Relaxed structures: C2/c CaAl4O7(110) on P21/c ZrO2(110)

2 cells of CaAl4O7(110) on 2 of ZrO2(110), with [001] along [001]; the film is strained by −2.2% and −3.9% in the plane and +3.1% along its normal. The learned potential PET-MAD placed the film on the substrate, for up to three pairs of terminations. DFT then relaxed up to 6 Å on each side of the interface, with the rest of the substrate held and the rest of the film rigid, and the same atoms of each slab alone.

The strained slab of C2/c CaAl4O7(110) alone (48 Al, 12 Ca and 84 O atoms), relaxed in r2SCAN+rVV10:
144
Lattice="5.3182 0 0 -1.6613 14.559 0 0 0 34.56" pbc="T T F"
O 2.874 1.176 6.54
O -0.616 8.456 6.54
Al 4.307 1.855 7.057
Al 0.816 9.134 7.057
O 2.363 4.996 7.217
O -1.128 12.275 7.217
O 0.174 0.705 7.306
O 2.002 7.984 7.306
Ca 0.597 6.106 7.458
Ca 2.426 13.386 7.458
Al 1.772 1 7.895
Al 3.6 8.28 7.895
O 4.402 3.253 8.044
O 0.912 10.532 8.044
Al 2.798 4.017 8.504
Al -0.692 11.296 8.504
O 1.712 2.596 8.727
O 3.54 9.875 8.727
O 4.387 7.102 8.873
O 0.898 14.381 8.872
Al 0.228 3.287 9.43
Al 2.056 10.567 9.429
O 0.553 4.981 9.678
O 2.38 12.261 9.678
O 3.209 4.569 10.136
O -0.282 11.849 10.136
Al 4.032 6.15 10.279
Al 0.542 13.429 10.279
O -0.213 2.385 10.795
O 2.465 6.912 10.843
O 1.615 9.664 10.795
O -1.025 14.191 10.843
Al 1.362 5.569 11.161
Al 3.191 12.848 11.161
Al 0.514 1.134 11.747
O -0.237 6.292 11.716
Al 2.342 8.413 11.747
O 1.592 13.571 11.716
Ca 3.523 3.255 12.169
Ca 0.033 10.534 12.169
O 2.099 1.479 12.347
O 3.927 8.758 12.347
O 1.807 4.697 12.588
O 3.636 11.977 12.588
Al 3.143 0.249 13.014
Al -0.346 7.529 13.014
O 4.747 0.911 13.104
O 1.257 8.191 13.104
O 4.854 3.628 14.046
O 1.365 10.907 14.046
Al 1.14 4.288 14.135
Al 2.968 11.567 14.135
O 4.305 7.117 14.56
O 0.815 14.397 14.56
O 2.183 3.062 14.81
O 4.012 10.341 14.81
Ca 0.761 1.282 14.979
Ca 2.59 8.562 14.979
Al 3.773 3.377 15.403
O 1.042 5.532 15.423
Al 0.283 10.657 15.403
O 2.87 12.812 15.423
Al -0.53 6.227 15.955
Al 1.299 13.507 15.955
O 4.455 2.11 16.34
O 3.665 4.906 16.277
O 0.965 9.39 16.34
O 0.175 12.185 16.277
Al 2.115 5.603 16.832
Al -1.374 12.883 16.832
O 2.636 7.257 17.047
O -0.854 14.537 17.047
O -0.046 6.859 17.516
O 1.783 14.139 17.516
Al 3.98 1.23 17.728
Al 0.49 8.51 17.728
O 1.637 4.723 18.218
O 3.466 12.003 18.218
O 2.43 1.931 18.285
O 4.259 9.211 18.285
Al 1.308 0.609 18.604
Al 3.136 7.888 18.604
O 5.053 1.303 19.138
O 1.563 8.583 19.138
Al 2.319 3.459 19.159
Al -1.171 10.738 19.159
Ca 0.012 5.552 19.58
Ca 1.841 12.831 19.58
O 3.906 3.776 19.758
O 0.416 11.055 19.758
O 3.614 6.994 19.999
O 0.125 14.274 19.999
Al 4.951 2.546 20.425
Al 1.461 9.826 20.425
O 1.236 3.208 20.515
O 3.064 10.488 20.515
O 1.344 5.925 21.457
Al 2.947 6.585 21.547
O 3.172 13.204 21.457
Al -0.543 13.864 21.547
O 4.284 2.135 21.971
O 0.794 9.415 21.971
O 3.991 5.359 22.221
O 0.501 12.638 22.221
Ca 2.569 3.579 22.39
Ca -0.921 10.859 22.39
O 1.01 0.547 22.839
Al 0.26 5.702 22.817
O 2.838 7.827 22.839
Al 2.088 12.981 22.817
Al 4.728 1.27 23.402
Al 1.238 8.55 23.402
O 0.138 7.204 23.717
O 1.966 14.483 23.717
O 0.987 4.448 23.764
O 2.815 11.728 23.764
Al 2.059 0.687 24.278
Al 3.887 7.967 24.278
O 2.89 2.266 24.418
O -0.599 9.545 24.418
O 0.231 1.855 24.881
O 2.06 9.135 24.881
Al 0.547 3.551 25.131
Al 2.375 10.831 25.131
O 3.535 7.006 25.677
O 0.045 14.286 25.677
O 4.381 4.236 25.838
O 0.892 11.516 25.838
Al 3.295 2.814 26.058
Al -0.194 10.093 26.058
O 1.69 3.575 26.52
O 3.519 10.855 26.52
Al 4.327 5.838 26.661
Al 0.838 13.117 26.661
Ca 0.198 0.732 27.104
Ca 2.027 8.011 27.104
O 0.607 6.129 27.246
O 2.436 13.408 27.246
O 3.718 1.81 27.331
O 0.229 9.09 27.331
Al 1.793 4.978 27.505
Al 3.622 12.257 27.505
O 3.225 5.669 28.017
O -0.265 12.949 28.017
